Relaxed structures: amorphous Si48Al34Ca18 oxynitride with 31% N

A learned potential made each cell by melting and quenching, and DFT then relaxed it at 0 K.

A cell of the glass, with its volume free (Al14Ca7N18O41Si20), relaxed in r2SCAN+rVV10:
100
Lattice="10.704 0 0 0 10.704 0 0 0 10.704" pbc="T T T"
Al 5.089 3.099 0.052
Al 10.27 8.661 0.101
N 9.673 10.428 0.162
O 2.96 6.316 0.291
N 4.016 10.349 0.28
Si 9.785 4.991 0.401
Al 0.108 1.162 0.567
O 1.673 0.275 0.789
O 0.554 5.706 0.802
N 1.242 8.392 0.789
O 9.909 3.448 0.94
N 3.631 2.406 1.027
Al 6.77 5.38 1.099
Si 3.15 0.805 1.231
N 8.562 5.841 1.194
Si 1.712 6.844 1.154
O 6.161 3.705 1.285
O 7.437 10.684 1.339
O 5.19 6.497 1.378
Ca 5.765 9.031 1.54
O 9.361 8.402 1.685
Al 9.03 10.302 2.039
Si 8.595 7.066 2.381
N 10.251 1.142 2.45
Al 9.425 2.82 2.501
O 7.768 2.537 2.737
Si 3.565 2.781 2.692
O 7.107 7.623 2.735
O 1.965 6.783 2.781
O 3.103 1.074 3.01
N 2.29 3.82 3.028
O 6.655 5.175 3.04
Si 6.536 3.504 3.135
Al 5.626 6.617 3.276
O 4.99 2.927 3.442
Ca 0.338 8.223 3.619
O 10.223 3.786 3.729
O 9.445 6.752 3.713
O 4.75 8.168 3.693
Al 2.524 5.504 3.816
O 9.245 9.944 3.787
Si 10.34 0.46 4.032
O 4.21 5.572 4.239
Si 1.063 3.664 4.266
O 1.042 10.333 4.454
Al 2.365 0.834 4.688
O 7.111 3.588 4.792
N 1.259 2.218 5.09
N 1.412 5.046 5.234
Ca 9.052 5.128 5.221
O 9.65 1.206 5.34
Si 4.962 8.194 5.321
N 5.833 6.798 5.736
O 5.678 9.683 5.702
Si 4.701 5.562 5.834
O 3.397 0.452 6.018
Ca 7.867 10.635 6.085
Si 0.047 2.023 6.32
Si 6.677 3.376 6.331
O 5.216 4.156 6.446
N 3.596 8.497 6.408
O 9.724 9.228 6.618
Si 4.349 10.041 6.701
O 10.041 3.41 6.826
O 3.472 5.864 6.913
N 6.8 1.861 6.969
Al 1.937 4.914 7.002
O 7.688 4.463 7.146
Ca 1.181 9.684 7.099
O 9.51 6.591 7.153
N 0.625 1.098 7.56
Si 9.129 8.175 7.649
O 7.491 8.309 7.688
Ca 6.581 6.214 8.044
Al 3.193 7.485 7.985
O 1.992 3.512 8.103
O 1.329 6.258 8.088
Al 8.985 3.801 8.237
N 4.932 10.127 8.278
Si 1.588 1.977 8.589
Si 10.451 6.373 8.57
Si 6.993 1.709 8.651
Al 6.551 9.393 8.721
N 7.66 0.156 8.904
O 2.32 8.823 8.863
O 2.941 1.123 8.974
O 4.506 7.085 9.131
N 9.976 7.925 9.146
O 8.078 2.766 9.264
Si 4.41 0.554 9.439
N 9.851 5.006 9.37
N 5.551 1.783 9.62
O 0.834 2.217 10.036
O 4.213 4.483 10.105
O 6.313 5.726 10.134
O 7.074 8.914 10.349
Si 4.632 6.059 10.457
Al 2.378 9.423 10.505
Si 7.98 10.359 10.483
Ca 2.061 4.109 10.562

A cell of the glass, with its volume free (Al14Ca7N18O41Si20), relaxed in r2SCAN+rVV10:
100
Lattice="10.6983 0 0 0 10.6983 0 0 0 10.6983" pbc="T T T"
Al 5.811 1.087 0.124
O 1.517 6.035 0.244
N 5.879 7.324 0.381
Si 7.209 8.529 0.398
Al 2.658 4.836 0.636
N 6.598 10.138 0.709
N 2.481 0.196 0.846
Si 1.488 1.744 0.764
Ca 0.501 9.233 1.085
N 2.203 3.195 1.349
N 0.133 1.342 1.679
N 8.739 3.487 1.663
Si 5.521 6.377 1.742
N 3.895 5.769 1.755
O 8.046 8.189 1.824
N 5.037 1.115 2.011
Si 3.55 0.154 2.135
O 6.454 5.051 2.062
Si 5.874 10.294 2.234
Si 9.598 2.26 2.386
O 4.387 9.453 2.406
Ca 4.777 3.369 2.72
Al 7.992 4.673 2.856
Al 1.425 3.502 3.008
O 5.954 7.338 3.062
O 8.735 1.138 3.177
O 1.642 5.21 3.199
O 0.024 8.563 3.183
Si 3.111 5.858 3.295
Si 7.341 8.249 3.287
O 2.596 0.242 3.486
O 9.435 5.645 3.493
O 10.499 3.086 3.685
N 6.717 9.816 3.657
Ca 0.047 10.663 3.873
O 2.558 2.769 4.122
Al 10.007 7.253 4.099
O 4.143 4.933 4.17
O 2.885 7.201 4.204
Al 7.75 0.457 4.419
O 8.295 7.799 4.501
N 7.818 4.018 4.636
Si 2.566 1.304 4.744
Al 9.638 4.323 4.731
Ca 4.628 8.533 4.685
O 6.793 1.595 5.281
O 4.002 1.159 5.477
O 9.106 10.638 5.451
O 1.322 0.871 5.639
N 0.196 6.835 5.693
Si 7.043 3.11 5.779
Al 4.622 5.288 5.801
O 5.571 6.691 5.819
Al 2.009 6.948 5.751
O 5.332 3.498 6.034
O 10.27 4.368 6.372
O 3.018 5.59 6.588
Si 4.573 2.089 6.653
Ca 7.327 7.599 6.679
O 2.448 8.347 6.724
O 4.808 9.235 6.806
Si 10.427 5.909 7.032
Si 9.006 10.501 7.059
O 7.545 3.166 7.349
O 7.481 10.109 7.348
Ca 1.182 10.168 7.37
O 5.478 1.221 7.618
O 3.334 2.724 7.57
O 9.821 9.166 7.563
O 8.953 6.297 7.727
O 9.853 0.99 7.811
Al 5.833 10.232 7.825
Ca 0.698 3.129 7.928
Si 3.613 8.691 7.875
N 0.883 5.763 8.327
Al 2.757 5.821 8.365
O 6.573 6.492 8.623
N 3.007 10.016 8.71
O 5.385 3.79 8.752
N 3.882 7.215 8.759
Si 6.929 3.28 8.866
Si 3.994 3.043 9.094
O 5.69 9.042 9.113
Si 8.19 6.28 9.3
Al 9.615 8.882 9.304
Si 5.445 7.433 9.407
Al 10.198 1.193 9.616
O 3.098 4.383 9.56
O 7.665 4.532 9.624
N 1.401 1.482 9.686
O 9.878 2.894 9.683
Si 2.866 0.509 9.834
O 0.357 8.019 9.814
N 8.164 8.002 9.809
O 6.992 2.021 9.889
Si 0.35 6.371 9.899
N 4.185 1.649 10.002
O 9.814 10.332 10.228
N 9.544 5.794 10.326
Al 9.095 4.067 10.686

A cell of the glass, with its volume free (Al14Ca7N18O39Si19), relaxed in r2SCAN+rVV10:
97
Lattice="10.6066 0 0 0 10.6066 0 0 0 10.6066" pbc="T T T"
Si 1.889 6.229 0.035
Al 0.684 1.16 0.234
O 0.741 5.038 0.184
O 7.725 9.629 0.347
O 4.115 0.152 0.657
Al 5.284 1.76 0.722
O 5.465 8.296 0.656
O 9.608 0.853 0.772
O 8.882 3.435 0.82
Si 7.313 3.909 1.113
O 10.089 8.757 1.058
Si 9.021 9.938 1.236
O 1.753 1.092 1.589
N 1.91 6.956 1.582
N 6.753 2.386 1.694
Al 8.538 1.885 2.047
O 7.526 7.545 1.999
Si 3.226 0.574 2.062
Ca 0.023 4.261 2.129
Al 0.283 7.642 2.172
Si 5.999 7.988 2.221
O 4.24 1.774 2.444
O 7.339 4.849 2.463
N 8.605 0.037 2.779
O 9.889 6.316 2.808
Al 3.182 6.712 2.786
N 5.001 6.733 2.871
Al 8.151 6.283 3.026
N 3.118 9.876 3.193
O 9.342 2.794 3.345
N 5.997 9.351 3.252
O 0.498 8.85 3.467
Ca 5.673 2.961 3.733
Si 7.376 10.074 3.899
Si 1.76 9.68 4.191
Al 9.898 10.092 4.158
O 2.459 6.318 4.354
Al 4.547 9.409 4.382
Si 5.566 6.529 4.53
O 7.239 6.808 4.563
O 6.832 0.859 4.698
N 0.794 0.305 4.782
N 8.504 9.196 4.854
Si 9.644 3.038 4.961
O 5.378 5.048 5.145
N 0.708 3.054 5.234
N 4.628 7.714 5.318
O 2.276 8.734 5.406
O 9.015 1.638 5.644
N 9.028 4.453 5.579
Si 3.01 7.295 5.584
O 4.519 10.599 5.601
O 4.562 2.724 5.757
Si 8.065 7.885 5.836
Si 1.051 1.562 5.9
Ca 0.715 5.285 5.911
Si 7.475 1.481 6.092
Si 4.126 1.305 6.362
O 6.904 2.913 6.483
O 2.54 1.444 6.614
Al 5.571 4.044 6.627
N 9.196 6.902 6.619
O 6.882 8.367 6.742
Si 8.605 5.32 6.925
N 2.626 6.709 7.097
O 0.277 1.218 7.345
O 7.272 0.614 7.459
O 6.912 5.33 7.521
Ca 5.234 7.621 7.747
O 0.801 9.123 7.667
O 4.662 1.113 7.924
O 4.454 4.356 8.019
O 1.441 4.319 8.095
Al 2.904 5.292 8.209
Al 2 8.026 8.282
Si 0.356 10.527 8.33
Si 6.05 0.462 8.561
N 9.071 4.862 8.629
Ca 9.575 7.949 8.761
Ca 2.591 2.246 8.855
O 9.514 10.32 8.976
O 3.365 8.649 9.077
N 5.837 9.505 9.123
Si 7.509 5.509 9.193
Ca 8.651 1.869 9.31
Al 0.125 4.26 9.324
O 1.452 0.278 9.525
O 1.086 7.146 9.504
N 7.432 7.167 9.511
O 6.41 1.394 9.831
O 0.346 2.593 9.889
Al 4.724 4.423 9.913
N 3.343 5.661 9.969
Si 6.816 8.551 10.15
Al 4.352 9.373 10.226
N 6.571 4.574 10.292
O 4.189 2.866 10.465

A cell of the glass, with its volume free (Al14Ca7N18O41Si20), relaxed in r2SCAN+rVV10:
100
Lattice="10.6333 0 0 0 10.6333 0 0 0 10.6333" pbc="T T T"
N 6.331 1.935 0.129
N 1.649 6.394 0.07
N 6.096 7.965 0.079
O 10.432 8.275 0.169
Si 9.127 4.304 0.308
O 8.278 10.434 0.34
Si 6.987 3.264 0.906
O 1.899 10.301 0.878
N 9.767 5.741 1.016
N 1.631 4.099 1.135
Si 1.808 2.397 1.324
Si 5.157 8.655 1.372
N 8.59 3.178 1.486
Ca 7.131 6.218 1.515
N 3.39 8.12 1.458
N 5.187 10.334 1.468
Ca 10.234 10.272 1.472
Al 4.081 3.943 1.715
N 3.382 2.25 1.938
O 5.931 3.925 1.947
O 0.529 1.788 2.148
Al 0.552 5.166 2.189
Si 2.331 9.434 2.173
Al 4.248 0.853 2.728
O 5.596 7.72 2.699
Al 9.681 2.49 2.829
O 0.974 8.85 2.802
O 4.053 5.244 2.917
O 8.849 0.885 3.098
Al 3.965 6.938 3.075
O 3.183 10.198 3.292
O 8.068 6.149 3.516
N 10.247 4.173 3.562
O 1.352 5.968 3.654
O 5.241 1.544 3.999
Ca 5.704 3.879 4.277
Si 8.87 5.033 4.371
Si 8.872 0.65 4.688
O 3.574 7.613 4.663
Ca 7.031 7.693 4.74
O 7.886 3.846 4.846
Si 0.636 4.948 4.802
Ca 1.015 7.956 4.766
O 9.357 9.705 4.972
O 9.956 1.809 5.125
O 5.45 9.457 5.238
Al 5.714 0.585 5.36
O 7.454 0.913 5.463
O 5.963 5.814 5.52
O 2.05 1.126 5.569
N 9.961 5.78 5.561
Si 4.279 8.506 5.843
N 1.537 4.059 5.936
Al 0.825 2.267 6.028
O 8.445 7.834 6.497
O 2.949 9.355 6.464
O 4.523 0.969 6.644
Si 9.399 9.162 6.56
Si 2.976 0.455 6.676
Ca 8.349 2.831 6.797
Si 5.166 6.001 6.876
O 3.996 4.847 6.986
O 2.036 6.585 7.061
Si 2.328 4.971 7.201
N 4.835 7.646 7.191
N 0.217 8.646 7.219
Al 9.402 6.428 7.262
O 9.03 10.566 7.316
N 0.062 2.127 7.677
Al 1.935 8.244 7.662
O 8.388 5.065 7.769
O 6.444 3.361 8.018
O 2.322 0.605 8.099
Si 9.888 0.851 8.365
O 6.025 5.881 8.375
Ca 4.37 2.744 8.696
Si 7.126 4.653 8.689
N 2.093 4.26 8.754
O 10.283 6.676 8.879
Al 5.362 7.445 9.048
O 8.426 8.454 8.979
O 8.616 1.628 9.102
Al 0.766 3.03 9.087
Al 10.138 8.718 9.092
O 2.259 8.805 9.368
O 0.051 10.479 9.386
N 6.296 10.496 9.379
O 3.869 6.885 9.649
Al 2.123 0.243 9.822
O 10.077 3.852 9.775
O 3.842 0.873 9.987
Si 7.499 0.912 10.015
Al 7.347 9.151 10.07
O 1.496 1.927 10.334
N 7.459 4.554 10.363
Si 2.39 4.838 10.385
Si 10.603 6.684 10.508
Si 2.755 7.639 10.492
Si 5.259 0.516 10.608
O 3.969 4.428 10.632

A cell of the glass, with its volume free (Al14Ca8N18O40Si19), relaxed in r2SCAN+rVV10:
99
Lattice="10.5692 0 0 0 10.5692 0 0 0 10.5692" pbc="T T T"
Si 2.212 7.371 0.052
Al 6.687 8.857 0.09
N 4.795 4.912 0.347
O 9.793 7.731 0.296
Si 4.894 6.646 0.397
Ca 7.738 0.971 0.469
O 10.433 4.96 0.521
N 7.972 5.747 0.86
O 2.199 5.948 0.914
O 2.221 0.49 1
Al 8.572 4.017 1.014
O 2.023 3.434 1.056
O 1.894 8.493 1.105
O 6.937 3.203 1.173
Si 1.205 4.833 1.436
O 7.657 8.768 1.567
Ca 3.922 9.602 1.721
Al 8.533 7.272 1.771
Al 1.752 1.897 1.914
N 4.884 7.406 1.951
Ca 0.468 9.568 2.294
O 0.209 1.413 2.549
Ca 5.844 4.634 2.539
O 7.915 1.174 2.696
O 9.073 3.679 2.757
N 5.176 0.753 2.935
O 0.937 4.732 3.016
Al 9.339 1.966 3.321
O 2.644 2.085 3.408
N 9.384 6.808 3.372
O 3.83 5.47 3.494
Si 4.593 6.885 3.525
Al 9.862 5.049 3.622
Si 6.667 0.792 3.665
O 2.35 9.833 3.705
Si 4.13 1.623 3.872
O 4.731 3.178 4.243
O 6.136 6.451 4.158
O 1.236 7.565 4.275
Si 10.175 7.786 4.54
N 9.947 9.459 4.481
O 7.223 10.065 4.493
Ca 2.521 4.385 4.765
Si 2.376 8.646 4.816
N 3.912 7.828 4.87
Ca 1.195 0.715 5.07
N 9.291 1.482 5.135
O 6.642 1.811 5.05
Si 8.742 10.334 5.25
O 3.969 0.892 5.342
N 9.966 4.43 5.374
Si 5.813 3.15 5.509
N 7.039 4.306 5.579
Si 6.48 5.952 5.699
Al 8.611 3.14 5.822
N 10.083 7.211 6.264
Ca 5.901 9.483 6.311
O 5.003 5.841 6.423
N 1.948 9.219 6.424
Si 10.242 5.548 6.547
Si 3.857 7.006 6.465
O 7.268 7.142 6.468
O 2.232 2.304 6.555
O 8.247 9.635 6.68
Si 3.735 1.697 6.795
O 4.843 2.93 6.79
N 2.353 6.249 6.795
Al 8.633 7.958 7.311
Al 0.931 8.037 7.46
O 4.31 8.235 7.458
O 8.729 2.942 7.552
Al 3.188 9.587 7.806
N 4.232 0.514 7.89
Ca 0.498 2.804 8.033
N 0.128 5.099 8.07
Si 1.803 5.613 8.263
O 10.058 8.746 8.345
O 8.6 6.654 8.825
Si 7.892 3.04 8.916
O 2.52 4.367 8.97
N 6.633 2.03 9.237
O 7.08 4.546 9.182
N 1.283 6.987 9.213
O 2.159 9.61 9.222
Al 5.119 1.023 9.427
O 1.338 1.58 9.433
Al 10.176 6.203 9.729
O 8.061 9.547 9.688
Si 7.389 6.078 9.862
Si 9.58 9.054 9.884
N 6.202 7.229 9.977
Si 1.472 0.191 10.124
O 9.001 2.965 10.145
O 3.722 7.407 10.092
O 4.315 2.413 10.28
Al 5.855 3.454 10.352
Al 3.34 3.884 10.423
O 5.563 10.241 10.54
O 10.482 10.241 10.561
